Relaxed structures: Pnma Sr3GeO(100) on Ia-3 Lu2O3(110)

2 cells of Sr3GeO(100) on 2 of Lu2O3(110), with [010] along [001]; the film is strained by +1.7% and +1.6% in the plane and −0.8% along its normal. The learned potential PET-MAD placed the film on the substrate, for up to three pairs of terminations. DFT then relaxed up to 6 Å on each side of the interface, with the rest of the substrate held and the rest of the film rigid, and the same atoms of each slab alone.

The interface (28 Ge, 80 Lu, 148 O and 84 Sr atoms), relaxed in r2SCAN+rVV10:
340
Lattice="5.9118 8.3605 0 -11.8235 8.3605 0 0 0 56" pbc="T T F"
O 0.826 4.126 6.831
O -2.13 12.486 6.831
O -8.106 10.649 6.915
O 0.762 10.649 6.915
O -2.43 5.718 7.054
O -6.493 6.754 7.072
O 2.374 6.754 7.072
Lu -7.642 8.573 7.062
Lu 1.225 8.573 7.062
O -5.386 14.079 7.054
Lu 1.488 2.146 7.236
Lu -1.467 10.507 7.236
Lu -4.407 6.322 7.272
Lu 4.46 6.322 7.272
O -0.664 1.874 7.423
Lu -1.201 4.028 7.414
O -3.62 10.235 7.423
Lu -4.157 12.388 7.414
O -9.637 8.367 7.455
O -0.769 8.367 7.455
Lu -7.2 5.172 8.504
Lu 1.668 5.172 8.504
O -4.957 5.049 8.814
Lu -1.661 7.018 8.833
O -3.788 7.588 8.785
O 5.08 7.588 8.785
O -6.746 9.131 8.843
O 2.121 9.131 8.843
O -7.913 13.41 8.814
Lu -4.617 15.379 8.833
Lu -7.57 11.251 8.918
Lu 1.298 11.251 8.918
O 1.997 2.998 9.113
O -2.498 3.281 9.081
O -0.438 5.22 9.07
O -0.959 11.359 9.113
O -5.454 11.641 9.081
O -3.393 13.58 9.07
Lu -1.642 1.225 9.177
Lu -4.598 9.585 9.177
O -9.585 8.261 10.433
O -0.718 8.261 10.433
O -6.9 6.208 10.511
O 1.968 6.208 10.511
Lu -4.64 6.411 10.56
Lu 4.228 6.411 10.56
O -0.435 2.232 10.706
O -3.391 10.593 10.706
Lu -1.466 4.191 10.777
Lu -7.395 8.357 10.792
Lu 1.472 8.357 10.792
Lu -4.421 12.552 10.777
O -2.509 6.129 10.853
O -5.465 14.489 10.853
Lu -10.138 10.319 11.005
Lu -1.271 10.319 11.005
O -7.888 10.516 11.012
O 0.979 10.516 11.012
O -5.194 8.432 11.117
O 3.674 8.432 11.117
O -2.507 3.132 12.439
O -4.941 5.407 12.447
Lu -10.15 7.177 12.363
Lu -1.282 7.177 12.363
O -5.463 11.492 12.439
O -7.896 13.767 12.447
O -0.449 5.082 12.524
O -3.405 13.442 12.524
Lu -1.282 1.322 12.603
Lu -7.194 5.503 12.603
Lu 1.674 5.503 12.603
Lu -4.238 9.683 12.603
O 1.985 3.361 12.682
O -0.971 11.721 12.682
Lu -4.63 3.274 12.843
O -8.035 7.595 12.759
O 0.832 7.595 12.759
O -10.991 9.131 12.767
O -2.123 9.131 12.767
Lu -7.586 11.634 12.843
O -5.079 8.356 14.094
O 3.788 8.356 14.094
Lu -1.674 4.319 14.173
O -2.252 6.504 14.178
Lu -4.63 12.679 14.173
O -5.208 14.865 14.178
O -8.164 10.13 14.329
O 0.703 10.13 14.329
Lu 1.478 2.09 14.413
Lu -4.434 6.27 14.413
Lu 4.434 6.27 14.413
Lu -1.478 10.451 14.413
O -0.704 2.41 14.498
O -3.659 10.771 14.498
O -6.615 6.037 14.648
O 2.252 6.037 14.648
O -3.788 4.185 14.733
Lu -7.194 8.222 14.653
Lu 1.674 8.222 14.653
O -6.744 12.545 14.733
Lu -1.282 0.906 15.983
Lu -4.238 9.267 15.983
O 2.123 3.41 16.06
O -0.832 4.946 16.068
O -10.852 9.18 16.145
O -1.985 9.18 16.145
O -0.832 11.77 16.06
O -3.788 13.306 16.068
Lu -1.674 7.038 16.224
Lu -7.586 11.219 16.224
Lu 1.282 11.219 16.224
Lu -4.63 15.399 16.224
O -8.419 7.459 16.302
O 0.449 7.459 16.302
O -3.927 7.134 16.379
O 4.941 7.134 16.379
O -6.361 9.409 16.387
O 2.507 9.409 16.387
Lu -7.586 5.364 16.464
Lu 1.282 5.364 16.464
O -3.659 4.094 17.714
O -6.615 12.454 17.714
O -0.971 2.046 17.799
Lu 1.282 2.229 17.794
O -3.927 10.406 17.799
Lu -1.674 10.589 17.794
O -6.361 6.411 17.949
O 2.507 6.411 17.949
Lu -1.478 4.18 18.034
Lu -7.39 8.361 18.034
Lu 1.478 8.361 18.034
Lu -4.434 12.541 18.034
O -8.419 10.31 18.119
O 0.449 10.31 18.119
Lu -4.238 6.132 18.274
O -1.985 6.315 18.269
Lu -7.194 14.492 18.274
O -4.941 14.675 18.269
O 0.704 4.267 18.353
O -2.252 12.627 18.353
Lu -4.224 2.995 19.598
O -2 9.578 19.649
Lu -7.17 11.356 19.578
O -8.441 7.337 19.712
O 0.46 7.323 19.675
O -10.842 9.546 19.68
Lu -1.274 1.343 19.839
Lu -7.197 5.533 19.828
Lu 1.656 5.502 19.844
O -6.358 9.253 19.779
O 2.535 9.257 19.754
Lu -4.241 9.674 19.842
O -5.111 4.928 19.946
O -3.904 7.535 19.884
O 4.952 7.55 19.897
O -2.111 3.458 20.042
Lu -1.661 7.473 20.037
O -8.056 13.305 19.974
O -5.046 11.786 20.054
Lu -4.653 15.788 20.093
O -8.158 10.68 21.339
O 0.792 4.18 21.396
Lu 1.338 8.484 21.429
O 0.725 10.639 21.384
O -2.128 12.606 21.36
Lu -7.612 8.506 21.468
O -2.182 6.026 21.586
Lu -4.408 6.214 21.612
Lu 4.347 6.302 21.633
Lu -10.325 10.449 21.63
Lu -1.462 10.506 21.564
O -5.241 14.264 21.64
O 2.189 6.545 21.739
O -6.559 6.638 21.715
O -0.686 1.931 21.868
O -0.795 8.454 21.939
O -3.632 10.167 21.91
Lu -1.338 4.105 21.989
Lu -4.211 12.371 22.001
O -9.761 8.341 22.105
O -4.898 4.789 23.096
Lu 1.637 4.929 23.21
Lu -7.051 5.084 23.159
O -3.803 7.49 23.182
O 5.004 7.653 23.159
O -8.005 13.411 23.246
Lu -1.702 7.29 23.335
O 2.273 9.122 23.283
Lu -7.473 11.402 23.286
O -6.908 9.228 23.38
Lu 1.173 11.075 23.44
Lu -4.786 15.346 23.415
Lu -4.804 9.285 23.541
O -9.712 11.213 23.496
O -1.015 11.301 23.466
Lu -1.631 1.262 23.577
O -2.543 3.263 23.575
O -5.313 11.459 23.603
O -0.366 5.658 23.756
O -3.215 13.846 23.773
Sr -3.438 5.227 25.102
Sr 3.555 6.84 25.106
Sr -2.663 11.374 25.207
Sr -9.224 9.68 25.311
Sr -0.125 6.21 26.326
Ge -2.865 8.402 26.258
Ge -0.003 0.063 26.431
Sr -8.691 6.18 26.47
Ge -5.926 4.194 26.684
O 1.676 8.163 26.652
O -7.55 8.467 26.733
Sr -6.064 10.756 26.672
Ge -8.747 12.514 26.702
O -1.651 4.223 26.757
Sr 3.055 10.321 26.833
O -4.261 12.511 26.8
Sr -5.605 7.396 27.838
Sr 0.269 3.166 27.975
Sr -0.028 9.454 28.018
Sr -5.78 13.87 28.208
Sr 2.673 7.016 28.416
Sr -3.098 11.426 28.501
Sr -2.839 4.995 28.628
Sr -8.74 9.083 28.683
Sr -6.134 4.382 30.007
Ge -0.06 6.264 30.023
Ge -5.901 10.432 30.029
Sr -0.307 0.227 30.088
O 1.449 2.084 30.119
O -4.437 6.311 30.103
O 4.428 6.307 30.125
O -1.49 10.444 30.124
Sr -8.539 12.315 30.123
Sr -2.678 8.179 30.174
Ge 2.906 10.415 30.155
Ge -3.021 14.584 30.171
Sr 0.018 3.481 31.676
Sr 2.64 7.189 31.671
Sr -5.894 7.661 31.676
Sr -3.272 11.37 31.671
Sr -3.272 5.095 32.032
Sr -9.183 9.275 32.032
Sr 0.021 9.755 32.032
Sr -5.891 13.935 32.032
Ge 2.955 4.189 33.516
Ge -2.957 8.369 33.516
Sr -2.625 1.861 33.586
O -1.469 4.186 33.618
Sr -8.536 6.042 33.586
O -7.38 8.367 33.618
O 1.489 8.362 33.62
O -4.423 12.542 33.62
Ge -5.891 4.175 33.718
Sr -0.306 6.499 33.653
Ge -11.803 8.355 33.718
Sr -6.217 10.679 33.653
Sr 0.336 3.269 35.205
Sr 2.957 6.969 35.203
Sr -5.576 7.449 35.205
Sr -2.954 11.149 35.203
Sr -2.958 4.884 35.559
Sr -8.87 9.064 35.559
Sr 0.332 9.533 35.563
Sr -5.58 13.713 35.563
Ge 0.014 6.263 37.047
Ge -5.897 10.443 37.047
Sr -0.308 0.231 37.108
Sr -6.22 4.411 37.108
O -4.423 6.273 37.149
O -10.335 10.453 37.149
O -1.469 10.457 37.149
O -7.381 14.637 37.149
Sr -2.626 8.132 37.186
Sr -8.538 12.312 37.186
Ge -2.965 2.103 37.252
Ge -8.877 6.283 37.252
Sr 0.018 3.481 38.737
Sr 2.64 7.189 38.732
Sr -5.894 7.661 38.737
Sr -3.272 11.37 38.732
Sr -3.272 5.095 39.093
Sr -9.183 9.275 39.093
Sr 0.021 9.755 39.093
Sr -5.891 13.935 39.093
Sr -2.625 1.861 40.647
Ge 2.955 4.189 40.577
Sr -8.536 6.042 40.647
Ge -2.957 8.369 40.577
O -1.469 4.186 40.679
Sr -0.306 6.499 40.714
O -7.38 8.367 40.679
O 1.489 8.362 40.681
Sr -6.217 10.679 40.714
O -4.423 12.542 40.681
Ge -5.891 4.175 40.779
Ge -11.803 8.355 40.779
Sr 0.336 3.269 42.266
Sr 2.957 6.969 42.264
Sr -5.576 7.449 42.266
Sr -2.954 11.149 42.264
Sr -2.958 4.884 42.62
Sr -8.87 9.064 42.62
Sr 0.332 9.533 42.624
Sr -5.58 13.713 42.624
Ge 0.086 6.319 44.131
Ge -5.826 10.5 44.131
Sr -0.302 0.238 44.172
Sr -6.214 4.419 44.172
O -4.398 6.256 44.186
Sr -2.64 8.118 44.236
O -10.309 10.436 44.186
O -1.474 10.451 44.179
Sr -8.551 12.298 44.236
O -7.386 14.631 44.179
Ge -2.945 2.127 44.295
Ge -8.857 6.307 44.295
Sr -0.022 3.448 45.682
Sr -5.934 7.628 45.682
Sr 0.204 9.654 45.859
Sr -5.708 13.834 45.859
Sr 2.843 7.104 46.038
Sr -3.069 11.285 46.038
Sr -3.217 5.101 46.33
Sr -9.129 9.281 46.33
Ge 2.929 4.15 47.563
Ge -2.983 8.33 47.563
Ge 5.795 8.372 47.596
Ge -0.117 12.553 47.596
O -1.215 3.98 47.742
O -7.127 8.161 47.742
Sr -0.188 6.43 47.785
O 1.089 8.614 47.826
Sr 3.12 10.24 47.817
Sr -6.1 10.61 47.785
O -4.823 12.794 47.826
Sr -2.792 14.42 47.817
Sr 0.527 2.817 49.014
Sr -5.384 6.997 49.014
Sr -0.658 9.886 49.075
Sr -6.569 14.066 49.075

The strained slab of Pnma Sr3GeO(100) alone (28 Ge, 28 O and 84 Sr atoms), relaxed in r2SCAN+rVV10:
140
Lattice="5.9118 8.3605 0 -11.8235 8.3605 0 0 0 38.4" pbc="T T F"
Sr -3.472 5.567 7.33
Sr 3.614 6.867 7.261
Sr -9.385 9.747 7.331
Sr -2.295 11.045 7.26
Sr -0.114 6.483 8.541
O 1.884 8.132 8.518
Sr -6.027 10.667 8.54
O -4.025 12.309 8.515
Sr -2.775 1.98 8.581
O -1.728 4.401 8.608
Sr -8.686 6.157 8.579
O -7.64 8.581 8.607
Ge 0.023 0.046 8.83
Ge -5.887 4.226 8.829
Ge -2.818 8.355 8.796
Ge -8.732 12.537 8.796
Sr 0.246 3.275 10.028
Sr -5.666 7.457 10.027
Sr 0.118 9.62 10.316
Sr -5.793 13.803 10.319
Sr 2.797 7.148 10.482
Sr -3.115 11.327 10.482
Sr -2.901 4.977 10.653
Sr -8.814 9.154 10.653
Ge 0.006 6.274 12.033
Ge -5.906 10.454 12.032
Sr -0.28 0.265 12.116
Sr -6.191 4.445 12.114
O 1.454 2.138 12.17
O -4.458 6.318 12.17
O 4.453 6.301 12.175
Sr -2.653 8.168 12.176
Ge 2.895 10.436 12.183
O -1.459 10.481 12.174
Sr -8.565 12.348 12.175
Ge -3.017 14.616 12.183
Sr 0.018 3.507 13.727
Sr 2.639 7.216 13.723
Sr -5.894 7.687 13.727
Sr -3.272 11.396 13.723
Sr -3.272 5.121 14.084
Sr -9.184 9.302 14.084
Sr 0.021 9.781 14.084
Sr -5.891 13.962 14.084
Sr -2.625 1.888 15.638
Ge 2.955 4.215 15.567
Sr -8.537 6.068 15.638
Ge -2.957 8.396 15.567
O -1.469 4.213 15.67
Sr -0.306 6.525 15.705
O -7.381 8.393 15.67
O 1.489 8.388 15.671
Sr -6.218 10.705 15.705
O -4.423 12.568 15.671
Ge -5.892 4.201 15.77
Ge -11.803 8.381 15.77
Sr 0.336 3.295 17.256
Sr 2.957 6.995 17.254
Sr -5.576 7.476 17.256
Sr -2.955 11.176 17.254
Sr -2.958 4.91 17.611
Sr -8.87 9.09 17.611
Sr 0.332 9.559 17.615
Sr -5.58 13.739 17.615
Ge 0.014 6.289 19.099
Ge -5.898 10.469 19.099
Sr -0.309 0.257 19.16
O 1.488 2.119 19.201
Sr -6.22 4.437 19.16
O -4.423 6.299 19.201
O 4.443 6.303 19.201
Sr -2.627 8.158 19.237
O -1.469 10.483 19.201
Sr -8.538 12.339 19.237
Ge -2.965 2.13 19.303
Ge -8.877 6.31 19.303
Sr 0.018 3.507 20.788
Sr 2.639 7.216 20.784
Sr -5.894 7.687 20.788
Sr -3.272 11.396 20.784
Sr -3.272 5.121 21.145
Sr -9.184 9.302 21.145
Sr 0.021 9.781 21.144
Sr -5.891 13.962 21.144
Ge 2.955 4.215 22.628
Ge -2.957 8.396 22.628
Sr -2.625 1.888 22.698
O -1.469 4.213 22.731
Sr -8.537 6.068 22.698
O -7.381 8.393 22.731
O 1.489 8.388 22.732
O -4.423 12.568 22.732
Ge -5.892 4.201 22.831
Sr -0.306 6.525 22.766
Ge -11.803 8.381 22.831
Sr -6.218 10.705 22.766
Sr 0.336 3.295 24.317
Sr 2.957 6.995 24.315
Sr -5.576 7.476 24.317
Sr -2.955 11.176 24.315
Sr -2.958 4.91 24.672
Sr -8.87 9.09 24.672
Sr 0.332 9.559 24.676
Sr -5.58 13.739 24.676
Sr -0.302 0.265 26.223
Sr -6.214 4.445 26.223
O -4.398 6.282 26.238
Ge 0.086 6.346 26.182
O 4.437 6.297 26.231
O -10.31 10.462 26.238
Ge -5.826 10.526 26.182
O -1.475 10.477 26.231
Ge -2.945 2.153 26.346
Ge -8.857 6.333 26.346
Sr -2.64 8.144 26.288
Sr -8.552 12.324 26.288
Sr -0.023 3.474 27.734
Sr -5.934 7.655 27.734
Sr 0.204 9.68 27.911
Sr -5.708 13.86 27.911
Sr 2.843 7.131 28.089
Sr -3.069 11.311 28.089
Sr -3.218 5.127 28.381
Sr -9.129 9.307 28.381
Ge 2.929 4.176 29.615
Ge -2.983 8.357 29.615
Ge 5.794 8.399 29.647
Ge -0.117 12.579 29.647
O -1.215 4.007 29.793
Sr -0.188 6.456 29.836
O -7.127 8.187 29.793
Sr -6.1 10.636 29.836
O 1.089 8.64 29.878
Sr 3.119 10.266 29.868
O -4.823 12.82 29.878
Sr -2.792 14.446 29.868
Sr 0.527 2.843 31.066
Sr -5.385 7.024 31.066
Sr -0.658 9.912 31.126
Sr -6.57 14.092 31.126
